Relaxed crystal structures

ScCu4Hg (F-43m), relaxed in PBEsol:
{"group": "F-43m", "cell": {"a": 6.946}, "sites": [["Sc", "4a", 0, 0, 0], ["Cu", "16e", 0.6249, 0.6249, 0.6249], ["Hg", "4c", 0.25, 0.25, 0.25]]}

Nd2Cu2Hg (P4/mbm), relaxed in r2SCAN:
{"group": "P4/mbm", "cell": {"a": 7.652, "c": 3.837}, "sites": [["Nd", "4h", 0.1793, 0.6793, 0.5], ["Cu", "4g", 0.3849, 0.8849, 0], ["Hg", "2a", 0, 0, 0]]}

Nd2Cu2Tl (Cmmm), no spin, relaxed in r2SCAN:
{"group": "Cmmm", "cell": {"a": 4.348, "b": 14.315, "c": 3.739}, "sites": [["Nd", "4i", 0, 0.1334, 0], ["Cu", "4j", 0, 0.2952, 0.5], ["Tl", "2c", 0.5, 0, 0.5]]}

Nd2Cu2Tl (P4/mbm), no spin, relaxed in r2SCAN:
{"group": "P4/mbm", "cell": {"a": 7.738, "c": 3.853}, "sites": [["Nd", "4h", 0.1764, 0.6764, 0.5], ["Cu", "4g", 0.3847, 0.8847, 0], ["Tl", "2a", 0, 0, 0]]}

Cu2HgO4 (P21/c), relaxed in r2SCAN:
{"group": "P2_1/c", "cell": {"a": 5.642, "b": 5.402, "c": 6.051, "beta": 104.1}, "sites": [["Cu", "4e", -0.0099, 0.369, 0.2351], ["Hg", "2b", 0.5, 0, 0], ["O", "4e", 0.2031, 0.1218, 0.2168], ["O", "4e", 0.212, 0.6159, 0.2229]]}

Y2Cu2Hg (Cmmm), relaxed in r2SCAN:
{"group": "Cmmm", "cell": {"a": 4.07, "b": 14.069, "c": 3.646}, "sites": [["Y", "4i", 0, 0.1298, 0], ["Cu", "4j", 0, 0.2977, 0.5], ["Hg", "2c", 0.5, 0, 0.5]]}
